Relaxed crystal structures

BaScCo4P4 (P4/mmm), relaxed in r2SCAN:
{"group": "P4/mmm", "cell": {"a": 3.761, "c": 10.761}, "sites": [["Ba", "1a", 0, 0, 0], ["Sc", "1d", 0.5, 0.5, 0.5], ["Co", "4i", 0, 0.5, 0.2914], ["P", "2g", 0, 0, 0.3935], ["P", "2h", 0.5, 0.5, 0.1835]]}

FeCoP (Pnma), relaxed in r2SCAN:
{"group": "Pnma", "cell": {"a": 5.76, "b": 3.473, "c": 6.455}, "sites": [["Co", "4c", 0.8611, 0.25, 0.0655], ["Fe", "4c", 0.965, 0.25, 0.6608], ["P", "4c", 0.2387, 0.25, 0.1225]]}

Fe2CoP (I-4), relaxed in r2SCAN:
{"group": "I-4", "cell": {"a": 9.064, "c": 4.355}, "sites": [["Fe", "8g", 0.0825, 0.1044, 0.2353], ["Co", "8g", 0.3584, 0.0286, 0.9869], ["Fe", "8g", 0.1755, 0.2194, 0.7566], ["P", "8g", 0.2974, 0.0407, 0.4915]]}

FeCoP (F-43m), relaxed in r2SCAN:
{"group": "F-43m", "cell": {"a": 5.33}, "sites": [["Fe", "4b", 0.5, 0.5, 0.5], ["Co", "4c", 0.25, 0.25, 0.25], ["P", "4a", 0, 0, 0]]}

Co2P (Fm-3m), relaxed in r2SCAN:
{"group": "Fm-3m", "cell": {"a": 5.106}, "sites": [["Co", "8c", 0.25, 0.25, 0.25], ["P", "4a", 0, 0, 0]]}

FeCoP (F-43m), relaxed in r2SCAN:
{"group": "F-43m", "cell": {"a": 5.182}, "sites": [["Fe", "4d", 0.75, 0.75, 0.75], ["Co", "4c", 0.25, 0.25, 0.25], ["P", "4a", 0, 0, 0]]}

Fe3Co3SiP2 (P-62m), relaxed in r2SCAN:
{"group": "P-62m", "cell": {"a": 5.769, "c": 3.463}, "sites": [["Co", "3f", 0.2609, 0, 0], ["Fe", "3g", 0.5844, 0, 0.5], ["P", "2c", "1/3", "2/3", 0], ["Si", "1b", 0, 0, 0.5]]}

Fe5Co3P4 (Pm), relaxed in r2SCAN:
{"group": "Pm", "cell": {"a": 5.831, "b": 3.451, "c": 6.481, "beta": 90.14}, "sites": [["Fe", "1a", 0.859, 0, 0.064], ["Co", "1b", 0.6422, 0.5, 0.5646], ["Co", "1b", 0.146, 0.5, 0.9325], ["Co", "1a", 0.3662, 0, 0.434], ["Fe", "1a", 0.9692, 0, 0.661], ["Fe", "1b", 0.5297, 0.5, 0.1631], ["Fe", "1b", 0.0392, 0.5, 0.3389], ["Fe", "1a", 0.4716, 0, 0.8444], ["P", "1a", 0.231, 0, 0.1254], ["P", "1b", 0.2667, 0.5, 0.6219], ["P", "1b", 0.7759, 0.5, 0.8706], ["P", "1a", 0.7437, 0, 0.3782]]}

FeCoP (F-43m), relaxed in PBE:
{"group": "F-43m", "cell": {"a": 5.353}, "sites": [["Fe", "4b", 0.5, 0.5, 0.5], ["Co", "4c", 0.25, 0.25, 0.25], ["P", "4a", 0, 0, 0]]}

FeCoNiP (I-4), relaxed in r2SCAN:
{"group": "I-4", "cell": {"a": 8.938, "c": 4.373}, "sites": [["Fe", "8g", 0.0777, 0.1077, 0.2226], ["Co", "8g", 0.3642, 0.0345, 0.9734], ["Ni", "8g", 0.167, 0.2213, 0.7432], ["P", "8g", 0.2949, 0.0517, 0.4845]]}

Fe3Co3AsP2 (Imm2), relaxed in r2SCAN:
{"group": "Imm2", "cell": {"a": 3.809, "b": 11.423, "c": 5.383}, "sites": [["As", "2a", 0, 0, 0], ["P", "4d", 0, 0.3334, 0.0021], ["Fe", "2a", 0, 0, 0.4957], ["Fe", "4d", 0, 0.3327, 0.5054], ["Co", "2b", 0, 0.5, 0.2389], ["Co", "4d", 0, 0.1712, 0.2573]]}

FeCo3P2 (Pmn21), relaxed in r2SCAN:
{"group": "Pmn2_1", "cell": {"a": 3.469, "b": 5.721, "c": 6.474}, "sites": [["Co", "2a", 0, 0.6086, 0.065], ["Co", "2a", 0, 0.1104, 0.4381], ["Fe", "2a", 0, 0.7201, 0.6681], ["Co", "2a", 0, 0.2076, 0.8349], ["P", "2a", 0, 0.9862, 0.1257], ["P", "2a", 0, 0.4935, 0.3775]]}

TiFeCo2P2 (I-42d), relaxed in r2SCAN:
{"group": "I-42d", "cell": {"a": 5.369, "c": 10.836}, "sites": [["Ti", "4a", 0, 0, 0], ["Fe", "4b", 0, 0, 0.5], ["Co", "8d", 0.2545, 0.25, 0.125], ["P", "8c", 0, 0, 0.2491]]}
